Relaxed structures from a DFT study of the aqueous equilibrium [Ti(C6H5O7)(OH)(H2O)2] ⇌ [Ti(C6H5O7)(OH)2(H2O)]⁻ + H⁺; ligand, in any protonation state: citrate

They can include metastable forms and fragments. Learned potentials proposed many of the starting structures.

A dissolved species (6 C, 10 H, 10 O and 1 Ti atoms, singlet), relaxed in B3LYP-D4 in a continuum of water:
27
pbc="F F F"
Ti -1.336 -0.302 -0.502
O 0.422 -0.027 -0.938
C 1.487 -0.038 -0.009
C 1.62 -1.44 0.627
C 0.352 -2.108 1.139
O -0.779 -1.812 0.547
O 0.409 -2.951 2.028
C 1.333 1.116 1.004
C -0.006 1.249 1.721
O -1.08 0.862 1.101
O -0.049 1.772 2.836
C 2.786 0.229 -0.801
O 2.621 0.407 -2.103
O 3.883 0.275 -0.281
H 2.007 -2.135 -0.139
H 2.354 -1.413 1.441
H 1.46 2.069 0.462
H 2.13 1.059 1.754
O -2.037 -1.037 -1.99
O -3.283 -0.471 0.415
O -1.986 1.582 -1.309
H 1.66 0.323 -2.299
H -2.84 -0.935 -2.525
H -4.076 -0.45 -0.146
H -3.462 0.098 1.182
H -1.593 2.39 -0.939
H -1.998 1.689 -2.274

A dissolved species (6 C, 12 H, 11 O and 1 Ti atoms, singlet), relaxed in B3LYP-D4 in a continuum of water:
30
pbc="F F F"
Ti 1.069 -1.72 0.367
O 0.163 -0.394 -0.675
C -0.121 0.956 -0.45
C 0.915 1.581 0.518
C 0.965 0.872 1.86
O 1.048 -0.431 1.829
O 0.954 1.497 2.919
C -1.576 1.083 0.077
C -2.063 2.408 0.645
O -2.725 2.45 1.671
O -1.804 3.527 -0.014
C 0.035 1.658 -1.817
O 0.573 0.916 -2.754
O -0.299 2.818 -2.027
H 1.913 1.483 0.061
H 0.716 2.647 0.677
H -1.694 0.345 0.878
H -2.27 0.802 -0.732
O 1.408 -3.216 1.369
O 2.767 -1.434 -0.222
O 0.585 -2.946 -1.353
O -1.07 -2.219 0.937
H -1.235 3.365 -0.825
H 0.7 0.02 -2.346
H 0.851 -3.82 1.883
H 2.98 -0.701 -0.823
H -0.129 -2.608 -1.92
H 0.368 -3.876 -1.171
H -1.745 -1.916 0.31
H -1.281 -3.147 1.127

A dissolved species (6 C, 10 H, 10 O and 1 Ti atoms, singlet), relaxed in B3LYP-D4 in a continuum of water:
27
pbc="F F F"
Ti -1.305 -0.263 -0.506
O 0.451 -0.031 -0.962
C 1.53 -0.066 -0.049
C 1.636 -1.469 0.589
C 0.36 -2.103 1.123
O -0.774 -1.778 0.552
O 0.41 -2.947 2.012
C 1.421 1.095 0.962
C 0.095 1.266 1.694
O -0.997 0.909 1.087
O 0.079 1.794 2.808
C 2.823 0.162 -0.863
O 2.644 0.332 -2.163
O 3.928 0.186 -0.359
H 1.993 -2.176 -0.18
H 2.383 -1.459 1.392
H 1.568 2.042 0.415
H 2.226 1.018 1.702
O -2.03 -0.989 -1.986
O -3.243 -0.402 0.443
O -1.918 1.629 -1.312
H 1.678 0.273 -2.344
H -2.824 -0.865 -2.528
H -4.043 -0.345 -0.105
H -3.392 0.161 1.221
H -2.651 1.659 -1.948
H -2.046 2.367 -0.693

A dissolved species (6 C, 10 H, 10 O and 1 Ti atoms, singlet), relaxed in B3LYP-D4 in a continuum of water:
27
pbc="F F F"
Ti -0.677 1.887 -0.296
O -0.713 0.093 0.379
C -0.22 -0.927 -0.459
C 1.285 -1.133 -0.2
C 2.08 0.143 -0.248
O 1.602 1.271 -0.333
O 3.384 -0.052 -0.177
C -1.006 -2.229 -0.219
C -1.126 -2.651 1.235
O -1.169 -3.821 1.579
O -1.241 -1.681 2.135
C -0.431 -0.439 -1.917
O -0.68 0.837 -1.985
O -0.339 -1.184 -2.885
H 1.435 -1.559 0.806
H 1.719 -1.849 -0.913
H -2.04 -2.085 -0.576
H -0.569 -3.057 -0.789
O 0.051 3.394 -1.022
O -0.151 2.392 1.69
O -2.407 2.396 -0.183
H 0.364 3.204 1.834
H 0.966 3.538 -1.308
H -1.129 -0.797 1.671
H 0.266 1.696 2.226
H 3.856 0.804 -0.185
H -3.112 1.81 0.14

A dissolved species (6 C, 10 H, 10 O and 1 Ti atoms, singlet), relaxed in B3LYP-D4 in a continuum of water:
27
pbc="F F F"
Ti -0.864 -0.863 1.37
O -0.828 -0.67 -0.448
C 0.214 0.14 -0.961
C 1.518 -0.686 -0.958
C 1.869 -1.409 0.338
O 0.953 -1.508 1.271
O 2.981 -1.909 0.48
C -0.187 0.574 -2.386
C 0.873 1.217 -3.266
O 1.046 0.864 -4.424
O 1.582 2.214 -2.763
C 0.341 1.327 0.03
O -0.152 1.084 1.185
O 0.902 2.387 -0.289
H 1.427 -1.467 -1.731
H 2.378 -0.059 -1.232
H -0.544 -0.321 -2.909
H -1.028 1.283 -2.314
O -0.353 -0.626 3.44
O -2.591 0.264 1.85
O -1.897 -2.314 1.562
H 1.353 2.376 -1.787
H 0.548 -0.325 3.648
H -0.953 -0.112 4.006
H -3.285 -0.1 2.423
H -2.512 1.212 2.047
H -2.796 -2.57 1.818

A dissolved species (6 C, 12 H, 11 O and 1 Ti atoms, singlet), relaxed in B3LYP-D4 in a continuum of water:
30
pbc="F F F"
Ti -0.527 1.862 -0.551
O -0.124 -0.032 -0.514
C 0.776 -0.553 0.433
C 0.3 -1.892 1.005
C -0.976 -1.866 1.806
O -1.371 -3.033 2.313
O -1.655 -0.878 2.037
C 2.167 -0.739 -0.234
C 2.151 -1.518 -1.537
O 3.069 -2.244 -1.884
O 1.101 -1.334 -2.327
C 0.948 0.528 1.524
O 0.485 1.687 1.158
O 1.506 0.307 2.593
H 1.081 -2.317 1.656
H 0.162 -2.615 0.184
H 2.873 -1.218 0.455
H 2.566 0.257 -0.49
O -1.08 3.54 -0.057
O -1.849 1.517 -2.177
O 0.751 2.338 -1.763
O -2.353 1.173 0.45
H -0.762 -3.76 2.089
H 0.438 -0.751 -1.84
H -1.477 3.838 0.776
H -2.61 0.932 -2.023
H -1.466 1.268 -3.035
H 0.836 3.251 -2.083
H -2.131 0.422 1.054
H -2.832 1.829 0.981

A dissolved species (6 C, 10 H, 10 O and 1 Ti atoms, singlet), relaxed in B3LYP-D4 in a continuum of water:
27
pbc="F F F"
Ti 0.275 1.622 -0.476
O -0.092 -0.111 -0.892
C 0.398 -1.061 0.038
C 1.883 -1.304 -0.288
C 2.742 -0.046 -0.443
O 2.152 1.123 -0.531
O 3.964 -0.15 -0.508
C -0.437 -2.331 -0.056
C -1.9 -2.088 0.233
O -2.385 -1.033 0.609
O -2.636 -3.182 0.041
C 0.3 -0.424 1.454
O 0.203 0.867 1.419
O 0.367 -1.099 2.477
H 2.354 -1.943 0.472
H 1.946 -1.842 -1.248
H -0.348 -2.765 -1.064
H -0.071 -3.093 0.65
O 0.719 3.369 0.638
O -1.833 1.842 0.016
O -0.008 2.58 -1.971
H -3.572 -2.993 0.247
H 0.646 3.383 1.607
H 0.462 4.248 0.312
H -2.402 2.161 -0.703
H -2.175 0.956 0.263
H -0.553 3.314 -2.294

A dissolved species (6 C, 12 H, 11 O and 1 Ti atoms, singlet), relaxed in B3LYP-D4 in a continuum of water:
30
pbc="F F F"
Ti 0.356 -1.005 1.185
O 0.294 -0.196 -0.412
C -0.129 1.055 -0.927
C -0.389 2.064 0.225
C 0.548 1.941 1.413
O 0.664 0.745 1.943
O 1.118 2.914 1.899
C 0.988 1.61 -1.832
C 1.512 0.661 -2.895
O 2.667 0.263 -2.914
O 0.663 0.299 -3.846
C -1.49 0.78 -1.658
O -2.402 0.258 -0.966
O -1.593 1.079 -2.876
H -1.398 1.89 0.629
H -0.349 3.087 -0.167
H 1.837 1.891 -1.197
H 0.615 2.517 -2.33
O 2.013 -1.72 1.25
O -0.258 -2.936 0.501
O -1.726 -0.777 1.304
O 0.048 -1.645 3.213
H -0.256 0.661 -3.632
H 2.304 -2.54 1.682
H -1.172 -3.255 0.575
H 0.326 -3.702 0.625
H -2.1 -0.396 0.436
H -2.32 -1.469 1.633
H -0.828 -1.6 3.632
H 0.458 -2.476 3.506

A dissolved species (6 C, 12 H, 11 O and 1 Ti atoms, singlet), relaxed in B3LYP-D4 in a continuum of water:
30
pbc="F F F"
Ti 0.84 0.893 2.332
O 0.402 -0.524 0.717
C -0.197 -0.065 -0.497
C -1.694 -0.462 -0.47
C -2.46 -0.134 -1.728
O -2.261 -0.69 -2.802
O -3.393 0.786 -1.567
C 0.62 -0.559 -1.709
C 0.623 -2.064 -1.912
O 1.533 -2.778 -1.522
O -0.412 -2.597 -2.55
C -0.094 1.479 -0.435
O 0.338 1.954 0.679
O -0.443 2.147 -1.405
H -1.758 -1.554 -0.333
H -2.166 0.02 0.395
H 0.239 -0.068 -2.614
H 1.66 -0.243 -1.559
O 1.603 -0.527 3.218
O -0.881 0.757 2.965
O 1.392 2.341 3.296
O 2.804 0.974 1.196
H 0.204 -1.453 0.92
H -3.863 0.942 -2.41
H -1.111 -1.915 -2.766
H 2.305 -1.084 2.848
H -1.462 0.046 2.652
H 1.263 3.26 3.008
H 2.803 0.478 0.361
H 3.568 0.639 1.692

A dissolved species (6 C, 14 H, 12 O and 1 Ti atoms, singlet), relaxed in B3LYP-D4 in a continuum of water:
33
pbc="F F F"
Ti 2.016 -1.254 -1.179
O -1.51 1.605 0.165
C -1.183 0.598 1.125
C -0.13 1.234 2.058
C 1.115 1.754 1.367
O 2.241 1.565 1.796
O 0.948 2.483 0.262
C -2.409 0.182 1.946
C -3.453 -0.616 1.204
O -4.196 -1.421 1.73
O -3.518 -0.322 -0.1
C -0.514 -0.627 0.44
O 0.351 -0.315 -0.452
O -0.788 -1.776 0.806
H 0.18 0.513 2.824
H -0.601 2.093 2.565
H -2.903 1.098 2.311
H -2.107 -0.4 2.825
O 3.019 -0.912 0.31
O 1.27 -2.878 -0.756
O 3.293 -1.815 -2.371
O 0.743 -1.04 -2.99
O 2.46 0.899 -1.729
H -2.127 1.246 -0.496
H -4.216 -0.85 -0.534
H -0.021 -0.453 -2.869
H 3.171 -2.065 -3.3
H 2.97 -0.087 0.826
H 1.985 1.538 -1.163
H 2.232 1.142 -2.641
H 0.504 -2.798 -0.144
H 1.177 -0.749 -3.809
H -0.002 2.424 -0.027

A dissolved species with 12 outer waters (6 C, 34 H, 22 O and 1 Ti atoms, singlet), relaxed in B3LYP-D4 in a continuum of water:
63
pbc="F F F"
Ti 0.088 1.042 -1.172
O -0.207 -0.765 -1.523
C 0.561 -1.678 -0.763
C 1.958 -1.778 -1.403
C 2.691 -0.45 -1.538
O 2.009 0.653 -1.459
O 3.914 -0.444 -1.725
C -0.131 -3.044 -0.735
C -1.52 -2.96 -0.147
O -1.758 -2.371 0.902
O -2.448 -3.579 -0.848
C 0.73 -1.066 0.652
O 0.359 0.158 0.731
O 1.276 -1.691 1.573
H 2.599 -2.47 -0.842
H 1.842 -2.188 -2.42
H -0.171 -3.455 -1.752
H 0.453 -3.736 -0.109
O 0.773 2.739 -0.202
O -1.818 1.421 -0.439
O -0.389 1.79 -2.693
H -3.356 -3.499 -0.406
H 1.319 2.691 0.662
H 0.171 3.497 -0.133
H -2.548 1.327 -1.113
H -2.146 0.936 0.368
H -1.138 2.175 -3.242
O 0.315 3.341 3.856
H -0.265 4.058 3.559
H -0.175 2.504 3.648
O -2.475 2.649 -4.037
H -3.1 2.13 -3.476
H -2.689 3.58 -3.871
O -3.686 0.944 -2.295
H -3.356 0.047 -2.578
H -4.611 0.829 -2.027
O 4.538 3.432 0.731
H 4.316 3.803 -0.136
H 3.673 3.318 1.189
O 2.174 2.694 1.952
H 1.58 3.012 2.676
H 2.462 1.776 2.21
O -2.449 -1.332 -3.025
H -2.795 -2.151 -2.635
H -1.611 -1.171 -2.531
O -4.83 -3.411 0.239
H -4.924 -2.597 0.761
H -5.527 -3.353 -0.435
O 5.105 0.697 0.615
H 4.775 0.363 -0.243
H 4.961 1.671 0.58
O -2.845 0.055 1.625
H -2.61 -0.871 1.402
H -3.813 0.087 1.663
O 2.73 -4.053 1.429
H 2.179 -3.238 1.449
H 2.655 -4.419 2.322
O 3.165 0.241 2.546
H 2.544 -0.465 2.275
H 3.861 0.274 1.845
O -0.667 0.903 3.198
H -0.139 0.688 2.398
H -1.577 0.71 2.896

A dissolved species with 12 outer waters (6 C, 34 H, 22 O and 1 Ti atoms, singlet), relaxed in B3LYP-D4 in a continuum of water:
63
pbc="F F F"
Ti 0.513 1.153 0.104
O 0.228 -0.639 -0.285
C 0.624 -1.545 0.721
C 2.14 -1.77 0.559
C 2.964 -0.509 0.298
O 2.372 0.658 0.271
O 4.176 -0.603 0.106
C -0.192 -2.834 0.615
C -1.641 -2.611 0.993
O -2.195 -1.512 0.932
O -2.257 -3.693 1.408
C 0.341 -0.854 2.083
O 0.199 0.419 1.979
O 0.277 -1.481 3.143
H 2.566 -2.271 1.442
H 2.31 -2.434 -0.302
H -0.157 -3.199 -0.424
H 0.229 -3.622 1.252
O 0.629 2.843 1.198
O -1.638 1.264 0.149
O 0.488 1.929 -1.566
H -3.199 -3.489 1.738
H 0.218 2.926 2.111
H 1.014 3.713 0.865
H -2.005 1.388 -0.768
H -1.939 0.375 0.433
H -0.315 2.123 -2.091
O -1.483 0.49 4.527
H -0.804 -0.143 4.221
H -2.296 0.19 4.064
O 1.8 4.964 0.221
H 1.197 5.637 -0.132
H 2.212 4.54 -0.573
O -0.514 2.946 3.586
H -0.889 2.078 3.883
H -1.251 3.573 3.638
O -2.147 1.459 -2.467
H -1.887 0.533 -2.696
H -2.981 1.64 -2.926
O -4.582 -3.189 2.492
H -4.466 -2.259 2.795
H -5.343 -3.169 1.891
O 5.052 1.764 -1.318
H 4.748 0.992 -0.799
H 4.247 2.301 -1.472
O 1.48 0.101 -3.492
H 1.713 0.571 -4.307
H 1.292 0.798 -2.828
O -0.261 -3.707 -3.024
H -0.65 -2.803 -2.975
H -0.519 -4.048 -3.893
O -0.982 -1.036 -2.727
H -0.66 -0.995 -1.796
H -0.206 -0.696 -3.223
O 2.792 3.442 -1.844
H 1.971 2.901 -1.895
H 2.889 3.853 -2.717
O 2.353 -2.566 -3.058
H 2.112 -1.624 -3.169
H 1.489 -3.032 -3.053
O -3.689 -0.569 3.061
H -4.304 0.129 2.788
H -3.179 -0.793 2.251
